Relaxed structures: F-43m ZnTe(110) on Pbam PbZrO3(100)

4 cells of ZnTe(110) on 1 of PbZrO3(100), with [1-10] along [001]; the film is strained by −3.0% and −4.8% in the plane and +2.9% along its normal. The learned potential PET-MAD placed the film on the substrate, for up to three pairs of terminations. DFT then relaxed up to 6 Å on each side of the interface, with the rest of the substrate held and the rest of the film rigid, and the same atoms of each slab alone.

The interface (84 O, 28 Pb, 36 Te, 36 Zn and 28 Zr atoms), relaxed in r2SCAN+rVV10:
212
Lattice="8.193 0 0 0 11.8044 0 0 0 56" pbc="T T F"
O 0.011 1.425 7.379
O 4.096 1.377 7.443
Zr 2.069 1.296 7.994
Zr 6.126 1.264 7.982
Pb 8.155 4.048 8.137
Pb 4.178 4.566 8.198
Pb 8.129 7.485 8.843
O 6.296 2.93 8.961
O 1.898 2.95 9.006
O 2.515 5.718 9.18
O 5.842 5.673 9.159
O 2.061 11.709 9.27
O 6.102 11.785 9.357
O 6.601 8.797 9.463
O 1.728 8.575 9.688
Pb 3.655 7.378 10.33
O 0.02 4.567 10.357
O 4.118 3.993 10.577
Zr 6.157 10.19 10.743
Zr 2.071 4.438 10.803
Zr 6.132 4.52 10.83
Zr 1.995 10.26 10.764
O 4.073 9.98 10.917
Pb 4.146 1.39 11.12
Pb 8.167 1.464 11.078
O 8.188 10.736 11.189
O 6.383 2.796 12.024
O 1.809 2.853 12.075
O 2.296 5.982 12.117
O 2.432 0.032 12.233
O 5.747 0.02 12.249
O 5.976 5.851 12.29
O 1.865 9.049 12.525
O 6.354 9.026 12.491
O 0 1.11 13.416
Pb 4.096 10.354 13.429
Pb 0 10.284 13.472
O 4.096 1.858 13.559
Zr 2.051 7.371 13.661
Zr 6.142 7.371 13.661
Zr 2.051 1.469 13.761
Zr 6.142 1.469 13.761
Pb 0 4.382 13.949
O 4.096 7.76 13.862
Pb 4.096 4.452 13.992
O 0 7.013 14.005
O 1.786 3.086 14.999
O 6.407 3.086 14.999
O 2.232 0 15.181
O 5.961 0 15.181
O 2.439 5.902 15.181
O 5.754 5.902 15.181
O 1.786 8.718 15.362
O 6.407 8.718 15.362
O 0 4.792 16.357
Pb 0 7.422 16.412
Pb 4.096 7.352 16.369
O 4.096 4.045 16.499
Zr 2.051 10.335 16.601
Zr 6.142 10.335 16.601
Zr 2.051 4.433 16.701
Zr 6.142 4.433 16.701
O 4.096 9.947 16.802
Pb 0 1.52 16.89
Pb 4.096 1.45 16.932
O 0 10.694 16.945
O 1.786 2.816 17.939
O 6.407 2.816 17.939
O 2.439 0 18.121
O 5.754 0 18.121
O 2.232 5.902 18.121
O 5.961 5.902 18.121
O 1.786 8.989 18.303
O 6.407 8.989 18.303
O 0 1.11 19.297
Pb 4.096 10.354 19.309
O 4.096 1.858 19.439
Pb 0 10.284 19.352
Zr 2.051 7.371 19.541
Zr 6.142 7.371 19.541
Zr 2.051 1.469 19.641
Zr 6.142 1.469 19.641
O 4.096 7.76 19.743
Pb 0 4.382 19.83
Pb 4.096 4.452 19.872
O 0 7.013 19.885
O 1.786 3.086 20.879
O 6.407 3.086 20.879
O 2.232 0 21.061
O 5.961 0 21.061
O 2.439 5.902 21.061
O 5.754 5.902 21.061
O 1.786 8.718 21.243
O 6.407 8.718 21.243
O 0 4.792 22.237
Pb 4.096 7.352 22.25
Pb 0 7.422 22.292
O 4.096 4.045 22.38
Zr 2.051 10.335 22.481
Zr 6.142 10.335 22.481
Zr 2.051 4.433 22.581
Zr 6.142 4.433 22.581
O 4.096 9.947 22.683
Pb 8.162 1.513 22.823
O 0.003 10.608 22.843
Pb 4.042 1.424 22.859
O 1.798 2.79 23.777
O 6.503 2.922 23.942
O 6.009 5.993 23.907
O 2.42 0.001 23.985
O 5.755 0.035 23.953
O 2.283 5.836 24.103
O 1.907 9.017 24.206
O 6.317 9.083 24.254
O 8.177 1.044 25.132
Pb 4.114 10.331 25.114
Pb 8.189 10.247 25.214
O 4.059 1.793 25.335
Zr 6.117 7.341 25.347
Zr 2.049 7.374 25.437
Zr 1.985 1.436 25.558
Zr 6.104 1.49 25.602
O 4.131 7.768 25.643
O 0.011 7.407 25.701
Pb 7.926 4.217 25.85
Pb 3.538 4.344 25.921
O 1.74 3.152 26.554
O 6.559 2.9 26.852
O 6.062 11.691 26.943
O 2.398 6.056 27.006
O 6.068 6.13 27.028
O 2.12 11.779 27.01
O 2.025 8.869 27.228
O 6.379 8.846 27.336
Pb 7.91 7.091 28.012
Pb 4.109 7.204 27.991
Zr 2.081 10.413 28.342
Zr 6.2 10.455 28.375
O 4.143 10.319 29.012
O 0.049 10.428 29.063
Te 2.111 1.734 30.37
Te 6.198 1.732 30.356
Te 2.068 7.834 30.703
Te 6.196 7.878 30.777
Zn 4.111 9.438 30.801
Zn 0.059 9.484 30.816
Zn 0.057 2.999 31.155
Zn 4.157 3.002 31.18
Zn 2.111 0.681 32.808
Zn 6.194 0.674 32.792
Te 0.066 4.886 32.904
Te 4.15 4.907 32.905
Zn 2.1 6.52 32.922
Te 4.149 10.899 32.946
Zn 6.216 6.488 32.955
Te 0.059 10.919 32.966
Te 2.108 1.988 35.108
Te 6.196 1.982 35.1
Te 2.104 7.889 35.136
Te 6.202 7.893 35.143
Zn 0.058 9.471 35.128
Zn 4.151 9.472 35.124
Zn 0.054 3.538 35.162
Zn 4.154 3.55 35.158
Zn 2.105 0.606 37.348
Zn 6.202 0.606 37.348
Te 0.056 4.946 37.349
Te 4.153 4.946 37.349
Zn 2.105 6.509 37.348
Zn 6.202 6.509 37.348
Te 0.056 10.848 37.349
Te 4.153 10.848 37.349
Te 2.105 1.995 39.563
Te 6.201 1.995 39.563
Zn 0.057 3.558 39.562
Zn 4.153 3.558 39.562
Te 2.105 7.897 39.563
Te 6.201 7.897 39.563
Zn 0.057 9.46 39.562
Zn 4.153 9.46 39.562
Zn 2.105 0.606 41.776
Zn 6.202 0.606 41.776
Te 0.056 4.946 41.777
Te 4.153 4.946 41.777
Zn 2.105 6.509 41.776
Zn 6.202 6.509 41.776
Te 0.056 10.848 41.777
Te 4.153 10.848 41.777
Zn 0.054 3.534 43.947
Zn 4.151 3.534 43.947
Zn 0.054 9.436 43.947
Zn 4.151 9.436 43.947
Te 2.101 1.962 44.023
Te 6.198 1.962 44.023
Te 2.101 7.865 44.023
Te 6.198 7.865 44.023
Te 0.051 4.946 46.143
Te 4.148 4.946 46.143
Te 0.051 10.848 46.143
Te 4.148 10.848 46.143
Zn 2.1 0.632 46.317
Zn 6.197 0.632 46.317
Zn 2.1 6.534 46.317
Zn 6.197 6.534 46.317
Zn 0.042 3.059 47.865
Zn 4.138 3.059 47.865
Zn 0.042 8.961 47.865
Zn 4.138 8.961 47.865
Te 2.092 1.795 48.663
Te 6.188 1.795 48.663
Te 2.092 7.697 48.663
Te 6.188 7.697 48.663

The strained slab of F-43m ZnTe(110) alone (36 Te and 36 Zn atoms), relaxed in r2SCAN+rVV10:
72
Lattice="8.193 0 0 0 11.8044 0 0 0 32" pbc="T T F"
Te 2.1 1.781 6.901
Te 6.197 1.781 6.901
Te 2.1 7.683 6.9
Te 6.197 7.683 6.901
Zn 0.05 3.048 7.697
Zn 4.147 3.048 7.697
Zn 4.147 8.95 7.697
Zn 0.051 8.95 7.697
Zn 2.104 0.617 9.247
Zn 6.201 0.618 9.247
Zn 2.104 6.52 9.246
Zn 6.201 6.52 9.247
Te 0.056 4.933 9.419
Te 4.153 4.933 9.419
Te 0.056 10.835 9.419
Te 4.152 10.834 9.419
Te 2.106 1.951 11.542
Te 6.202 1.95 11.543
Te 2.106 7.852 11.542
Te 6.203 7.852 11.543
Zn 0.058 3.522 11.615
Zn 4.155 3.522 11.615
Zn 0.058 9.424 11.614
Zn 4.154 9.423 11.615
Zn 2.107 0.592 13.785
Zn 6.203 0.592 13.785
Te 0.058 4.931 13.786
Te 4.155 4.931 13.786
Zn 2.107 6.494 13.785
Zn 6.203 6.494 13.785
Te 0.058 10.834 13.786
Te 4.155 10.834 13.786
Te 2.106 1.98 16
Te 6.203 1.98 16
Zn 0.059 3.543 15.999
Zn 4.155 3.543 15.999
Te 2.106 7.883 16
Te 6.203 7.883 16
Zn 0.059 9.445 15.999
Zn 4.155 9.445 15.999
Zn 2.107 0.592 18.213
Zn 6.203 0.592 18.213
Te 0.058 4.931 18.214
Te 4.155 4.931 18.214
Zn 2.107 6.494 18.213
Zn 6.203 6.494 18.213
Te 0.058 10.834 18.214
Te 4.155 10.834 18.214
Zn 0.056 3.519 20.384
Zn 4.152 3.519 20.384
Zn 0.056 9.421 20.384
Zn 4.152 9.421 20.384
Te 2.103 1.948 20.46
Te 6.2 1.948 20.46
Te 2.103 7.85 20.46
Te 6.2 7.85 20.46
Te 0.053 4.931 22.58
Te 4.149 4.931 22.58
Te 0.053 10.834 22.58
Te 4.149 10.834 22.58
Zn 2.102 0.618 22.754
Zn 6.199 0.618 22.754
Zn 2.102 6.52 22.754
Zn 6.199 6.52 22.754
Zn 0.044 3.044 24.302
Zn 4.14 3.044 24.302
Zn 0.044 8.947 24.302
Zn 4.14 8.947 24.302
Te 2.093 1.78 25.1
Te 6.19 1.78 25.1
Te 2.093 7.683 25.1
Te 6.19 7.683 25.1

The interface (84 O, 28 Pb, 36 Te, 36 Zn and 28 Zr atoms), relaxed in r2SCAN+rVV10:
212
Lattice="8.193 0 0 0 11.8044 0 0 0 56" pbc="T T F"
O 0.007 1.377 7.323
O 4.104 1.502 7.378
Zr 2.041 1.475 7.916
Zr 6.163 1.473 7.916
Pb 8.182 10.057 8.001
Pb 4.089 4.586 8.19
O 2.058 3.02 9.027
O 6.141 3.011 9.036
O 6.246 11.742 9.113
O 1.964 11.758 9.128
O 2.587 5.87 9.319
O 5.597 5.867 9.319
O 1.409 8.964 9.302
O 6.775 8.955 9.303
Pb 8.192 7.52 10.402
Pb 4.096 7.162 10.466
O 4.095 3.99 10.666
Zr 1.996 4.463 10.704
Zr 6.194 4.461 10.703
O 8.192 4.584 10.661
Zr 2.071 10.354 10.676
Zr 6.12 10.352 10.678
O 4.096 9.983 10.796
Pb 8.191 1.55 10.944
Pb 4.093 1.709 11.014
O 0 10.818 11.088
O 1.896 2.721 11.933
O 6.296 2.724 11.938
O 2.292 5.879 12.188
O 5.897 5.881 12.187
O 1.703 8.872 12.205
O 6.491 8.872 12.203
O 2.407 11.7 12.25
O 5.786 11.702 12.245
O 0 1.11 13.325
Pb 4.096 10.354 13.337
Pb 0 10.284 13.38
O 4.096 1.858 13.467
Zr 2.051 7.371 13.569
Zr 6.142 7.371 13.569
Zr 2.051 1.469 13.669
Zr 6.142 1.469 13.669
O 4.096 7.76 13.77
Pb 0 4.382 13.857
Pb 4.096 4.452 13.9
O 0 7.013 13.913
O 1.786 3.086 14.907
O 6.407 3.086 14.907
O 2.232 0 15.089
O 5.961 0 15.089
O 2.439 5.902 15.089
O 5.754 5.902 15.089
O 1.786 8.718 15.27
O 6.407 8.718 15.27
O 0 4.792 16.265
Pb 0 7.422 16.32
Pb 4.096 7.352 16.277
O 4.096 4.045 16.407
Zr 2.051 10.335 16.509
Zr 6.142 10.335 16.509
Zr 2.051 4.433 16.609
Zr 6.142 4.433 16.609
O 4.096 9.947 16.71
Pb 0 1.52 16.798
Pb 4.096 1.45 16.84
O 0 10.694 16.853
O 1.786 2.816 17.847
O 6.407 2.816 17.847
O 2.439 0 18.029
O 5.754 0 18.029
O 2.232 5.902 18.029
O 5.961 5.902 18.029
O 1.786 8.989 18.211
O 6.407 8.989 18.211
O 0 1.11 19.205
Pb 4.096 10.354 19.218
O 4.096 1.858 19.348
Pb 0 10.284 19.261
Zr 2.051 7.371 19.449
Zr 6.142 7.371 19.449
Zr 2.051 1.469 19.549
Zr 6.142 1.469 19.549
Pb 0 4.382 19.738
O 4.096 7.76 19.651
Pb 4.096 4.452 19.781
O 0 7.013 19.793
O 1.786 3.086 20.788
O 6.407 3.086 20.788
O 2.232 0 20.969
O 5.961 0 20.969
O 2.439 5.902 20.969
O 5.754 5.902 20.969
O 1.786 8.718 21.151
O 6.407 8.718 21.151
O 0 4.792 22.145
Pb 0 7.422 22.201
Pb 4.096 7.352 22.158
O 4.096 4.045 22.288
Zr 2.051 10.335 22.39
Zr 6.142 10.335 22.39
Zr 2.051 4.433 22.489
Zr 6.142 4.433 22.489
Pb 4.096 1.339 22.639
O 4.096 9.947 22.591
O 0 10.611 22.75
Pb 0 1.456 22.763
O 2.383 0.123 23.79
O 5.811 0.124 23.79
O 1.677 2.94 23.875
O 6.517 2.941 23.876
O 2.267 5.954 23.858
O 5.927 5.955 23.857
O 1.923 9.108 24.151
O 6.271 9.108 24.151
Pb 4.096 10.069 25.046
O 0 0.966 25.059
Pb 0 10.202 25.127
O 4.097 1.825 25.288
Zr 2.008 7.34 25.35
Zr 6.186 7.34 25.349
O 4.097 7.793 25.337
Zr 2.091 1.462 25.395
Zr 6.102 1.462 25.396
Pb 4.096 4.632 25.548
O 0.001 7.375 25.474
Pb 8.192 4.263 25.655
O 1.436 2.861 26.723
O 6.757 2.86 26.723
O 2.584 5.922 26.709
O 5.61 5.921 26.708
O 1.977 0.024 26.965
O 6.218 0.024 26.965
O 2.164 8.857 27.051
O 6.031 8.856 27.051
Pb 4.098 7.133 27.899
Pb 0.001 1.627 27.972
Zr 2.068 10.344 28.205
Zr 6.127 10.344 28.205
O 4.098 10.442 28.902
O 0.002 10.489 28.879
Te 2.102 2.417 30.573
Te 6.096 2.418 30.574
Te 2.015 8.088 30.654
Te 6.183 8.087 30.653
Zn 4.099 9.649 30.747
Zn 0.002 9.72 30.713
Zn 0.003 3.627 31.359
Zn 4.099 3.735 31.392
Te 0.003 11.299 32.846
Zn 2.06 1.073 32.851
Zn 6.14 1.073 32.852
Te 4.1 11.275 32.851
Zn 2.026 7.085 33.026
Zn 6.173 7.085 33.026
Te 0.003 5.461 33.119
Te 4.1 5.527 33.158
Te 2.054 2.414 35.145
Te 6.147 2.414 35.145
Zn 0.004 10.027 35.14
Zn 4.1 10.013 35.144
Te 2.045 8.448 35.23
Te 6.155 8.448 35.229
Zn 0.004 3.979 35.261
Zn 4.1 3.981 35.261
Zn 2.052 1.097 37.411
Zn 6.149 1.097 37.411
Te 0.004 5.437 37.411
Te 4.1 5.437 37.411
Zn 2.052 7 37.411
Zn 6.149 7 37.411
Te 0.004 11.339 37.411
Te 4.1 11.339 37.411
Te 2.052 2.486 39.626
Te 6.148 2.486 39.626
Zn 0.004 4.048 39.625
Zn 4.101 4.048 39.625
Te 2.052 8.388 39.626
Te 6.148 8.388 39.626
Zn 0.004 9.951 39.625
Zn 4.101 9.951 39.625
Zn 2.052 1.097 41.839
Zn 6.149 1.097 41.839
Te 0.004 5.437 41.84
Te 4.1 5.437 41.84
Zn 2.052 7 41.839
Zn 6.149 7 41.839
Te 0.004 11.339 41.84
Te 4.1 11.339 41.84
Zn 0.001 4.025 44.01
Zn 4.098 4.025 44.01
Zn 0.001 9.927 44.01
Zn 4.098 9.927 44.01
Te 2.049 2.453 44.086
Te 6.145 2.453 44.086
Te 2.049 8.355 44.086
Te 6.145 8.355 44.086
Te 4.095 5.437 46.206
Te 8.191 5.437 46.206
Te 4.095 11.339 46.206
Te 8.191 11.339 46.206
Zn 2.048 1.123 46.38
Zn 6.144 1.123 46.38
Zn 2.048 7.025 46.38
Zn 6.144 7.025 46.38
Zn 4.086 3.55 47.928
Zn 8.182 3.55 47.928
Zn 4.086 9.452 47.928
Zn 8.182 9.452 47.928
Te 2.039 2.286 48.725
Te 6.135 2.286 48.725
Te 2.039 8.188 48.725
Te 6.135 8.188 48.725
